Relaxed structures: Fm-3m Al(100) on P43212 ZnP2(001)

13 cells of Al(100) on 4 of ZnP2(001), with [05-1] along [100]; the film is strained by −0.7% and −0.7% in the plane and +0.9% along its normal. The learned potential PET-MAD placed the film on the substrate, for up to three pairs of terminations. DFT then relaxed up to 6 Å on each side of the interface, with the rest of the substrate held and the rest of the film rigid, and the same atoms of each slab alone.

The interface (Al78P64Zn32), relaxed in r2SCAN+rVV10:
174
Lattice="10.0732 0 0 0 10.0732 0 0 0 43.2" pbc="T T F"
P 3.63 1.012 7.227
P 8.667 1.012 7.227
P 3.63 6.048 7.227
P 8.667 6.048 7.227
Zn 2.032 4.403 7.635
Zn 7.069 4.403 7.635
Zn 2.032 9.44 7.635
Zn 7.069 9.44 7.635
P 0.034 0.035 8.622
P 5.071 0.035 8.622
P 2.632 2.392 8.577
P 7.668 2.392 8.577
P 0.034 5.072 8.622
P 5.071 5.072 8.622
P 2.632 7.429 8.577
P 7.668 7.429 8.577
P 0.971 1.59 9.82
P 6.008 1.59 9.82
P 0.971 6.626 9.82
P 6.008 6.626 9.82
Zn 4.339 3.268 9.967
Zn 9.375 3.268 9.967
Zn 4.339 8.305 9.967
Zn 9.375 8.305 9.967
Zn 1.743 0.681 11.819
Zn 6.78 0.681 11.819
Zn 1.743 5.718 11.819
Zn 6.78 5.718 11.819
P 3.431 4.037 11.973
P 8.468 4.037 11.973
P 3.431 9.074 11.973
P 8.468 9.074 11.973
P 2.56 2.422 13.202
P 7.597 2.422 13.202
P 4.995 4.94 13.167
P 10.032 4.94 13.167
P 2.56 7.459 13.202
P 7.597 7.459 13.202
P 4.995 9.977 13.167
P 10.032 9.977 13.167
P 4.124 1.519 14.396
P 9.161 1.519 14.396
P 4.124 6.556 14.396
P 9.161 6.556 14.396
Zn 0.775 3.2 14.55
Zn 5.811 3.2 14.55
Zn 0.775 8.236 14.55
Zn 5.811 8.236 14.55
Zn 3.2 0.775 16.411
Zn 8.236 0.775 16.411
Zn 3.2 5.811 16.411
Zn 8.236 5.811 16.411
P 1.519 4.124 16.565
P 6.556 4.124 16.565
P 1.519 9.161 16.565
P 6.556 9.161 16.565
P 2.422 2.56 17.759
P 7.459 2.56 17.759
P 4.94 4.995 17.794
P 9.977 4.995 17.794
P 2.422 7.597 17.759
P 7.459 7.597 17.759
P 4.94 10.032 17.794
P 9.977 10.032 17.794
P 4.046 3.414 18.983
P 9.086 3.415 18.985
P 4.036 8.471 18.999
P 9.078 8.471 18.997
Zn 0.689 1.735 19.149
Zn 0.671 6.786 19.116
Zn 5.719 6.783 19.128
Zn 5.737 1.735 19.156
Zn 3.253 4.319 20.969
Zn 8.347 4.29 21.008
Zn 3.264 9.418 20.998
Zn 8.359 9.394 21.027
P 1.581 6.006 21.097
P 6.676 5.979 21.09
P 1.564 1.024 21.206
P 6.671 1.004 21.184
P 5.075 5.088 22.247
P 0.032 5.122 22.331
P 2.449 7.625 22.307
P 7.513 7.614 22.323
P 5.085 0.076 22.353
P 2.47 2.623 22.424
P 0.038 0.087 22.453
P 7.553 2.593 22.454
P 5.881 3.494 23.524
P 5.907 8.443 23.496
Zn 4.204 6.789 23.587
P 0.975 8.502 23.633
P 0.945 3.632 23.66
Zn 9.204 6.786 23.738
Zn 4.234 1.763 23.763
Zn 9.212 1.682 23.997
Al 1.796 4.892 25.759
Al 2.546 8.881 25.776
Al 4.857 0.379 25.945
Al 5.828 4.195 25.881
Al 8.081 5.817 25.908
Al 6.511 8.182 25.876
Al 1.038 1.116 26.029
Al 7.289 1.797 25.975
Al 3.365 2.64 26.029
Al 9.497 3.41 26.002
Al 4.109 6.452 26.023
Al 0.317 7.238 25.987
Al 8.837 9.64 25.979
Al 5.324 2.271 27.936
Al 1.431 3.055 27.922
Al 7.633 3.813 27.948
Al 3.771 4.582 27.912
Al 9.983 5.361 27.93
Al 6.115 6.142 27.875
Al 2.232 6.902 27.914
Al 8.422 7.68 27.943
Al 4.554 8.458 27.872
Al 0.692 9.221 27.915
Al 6.863 10.003 27.947
Al 3 0.693 27.957
Al 9.184 1.478 27.995
Al 4.937 0.317 29.938
Al 1.066 1.086 29.94
Al 7.26 1.881 29.948
Al 3.386 2.632 29.93
Al 9.595 3.429 29.934
Al 5.713 4.207 29.916
Al 1.856 4.972 29.925
Al 8.043 5.751 29.937
Al 4.167 6.52 29.933
Al 0.283 7.293 29.921
Al 6.483 8.075 29.915
Al 2.609 8.83 29.925
Al 8.807 9.626 29.938
Al 3.002 0.709 31.917
Al 9.201 1.484 31.917
Al 5.326 2.259 31.917
Al 1.452 3.033 31.917
Al 7.651 3.808 31.917
Al 3.777 4.583 31.917
Al 9.976 5.358 31.917
Al 6.101 6.133 31.917
Al 2.227 6.908 31.917
Al 8.426 7.683 31.917
Al 4.552 8.457 31.917
Al 0.677 9.232 31.917
Al 6.876 10.007 31.917
Al 4.939 0.321 33.941
Al 1.065 1.096 33.941
Al 7.263 1.871 33.941
Al 3.389 2.646 33.941
Al 9.588 3.421 33.941
Al 5.714 4.196 33.941
Al 1.839 4.971 33.941
Al 8.038 5.745 33.941
Al 4.164 6.52 33.941
Al 0.29 7.295 33.941
Al 6.489 8.07 33.941
Al 2.614 8.845 33.941
Al 8.813 9.62 33.941
Al 3.003 0.71 35.981
Al 9.202 1.485 35.981
Al 5.328 2.26 35.981
Al 1.454 3.035 35.981
Al 7.652 3.81 35.981
Al 3.778 4.585 35.981
Al 9.977 5.359 35.981
Al 6.103 6.134 35.981
Al 2.228 6.909 35.981
Al 8.427 7.684 35.981
Al 4.553 8.459 35.981
Al 0.679 9.234 35.981
Al 6.878 10.009 35.981

The strained slab of Fm-3m Al(100) alone (Al78), relaxed in r2SCAN+rVV10:
78
Lattice="10.0732 0 0 0 10.0732 0 0 0 24" pbc="T T F"
Al 4.955 0.317 7.047
Al 1.081 1.092 7.047
Al 7.279 1.867 7.047
Al 3.405 2.642 7.047
Al 9.604 3.417 7.047
Al 5.73 4.191 7.047
Al 1.855 4.966 7.047
Al 8.054 5.741 7.047
Al 4.18 6.516 7.047
Al 0.306 7.291 7.047
Al 6.505 8.066 7.047
Al 2.63 8.841 7.047
Al 8.829 9.615 7.047
Al 3.018 0.704 9.05
Al 9.217 1.479 9.05
Al 5.342 2.254 9.05
Al 1.468 3.029 9.05
Al 7.667 3.804 9.05
Al 3.793 4.579 9.05
Al 9.992 5.354 9.05
Al 6.117 6.129 9.05
Al 2.243 6.903 9.05
Al 8.442 7.678 9.05
Al 4.567 8.453 9.05
Al 0.693 9.228 9.05
Al 6.892 10.003 9.05
Al 4.955 0.317 11.044
Al 1.081 1.092 11.044
Al 7.279 1.867 11.044
Al 3.405 2.642 11.044
Al 9.604 3.417 11.044
Al 5.73 4.191 11.044
Al 1.855 4.966 11.044
Al 8.054 5.741 11.044
Al 4.18 6.516 11.044
Al 0.306 7.291 11.044
Al 6.505 8.066 11.044
Al 2.63 8.841 11.044
Al 8.829 9.616 11.044
Al 3.018 0.705 13.014
Al 9.217 1.48 13.014
Al 5.342 2.254 13.014
Al 1.468 3.029 13.014
Al 7.667 3.804 13.014
Al 3.793 4.579 13.014
Al 9.992 5.354 13.014
Al 6.117 6.129 13.014
Al 2.243 6.904 13.014
Al 8.442 7.678 13.014
Al 4.567 8.453 13.014
Al 0.693 9.228 13.014
Al 6.892 10.003 13.014
Al 4.955 0.317 15.038
Al 1.08 1.092 15.038
Al 7.279 1.867 15.038
Al 3.405 2.642 15.038
Al 9.604 3.417 15.038
Al 5.73 4.191 15.038
Al 1.855 4.966 15.038
Al 8.054 5.741 15.038
Al 4.18 6.516 15.038
Al 0.305 7.291 15.038
Al 6.504 8.066 15.038
Al 2.63 8.841 15.038
Al 8.829 9.616 15.038
Al 3.019 0.706 17.078
Al 9.218 1.481 17.078
Al 5.344 2.256 17.078
Al 1.47 3.031 17.078
Al 7.668 3.806 17.078
Al 3.794 4.58 17.078
Al 9.993 5.355 17.078
Al 6.119 6.13 17.078
Al 2.244 6.905 17.078
Al 8.443 7.68 17.078
Al 4.569 8.455 17.078
Al 0.695 9.23 17.078
Al 6.893 10.005 17.078
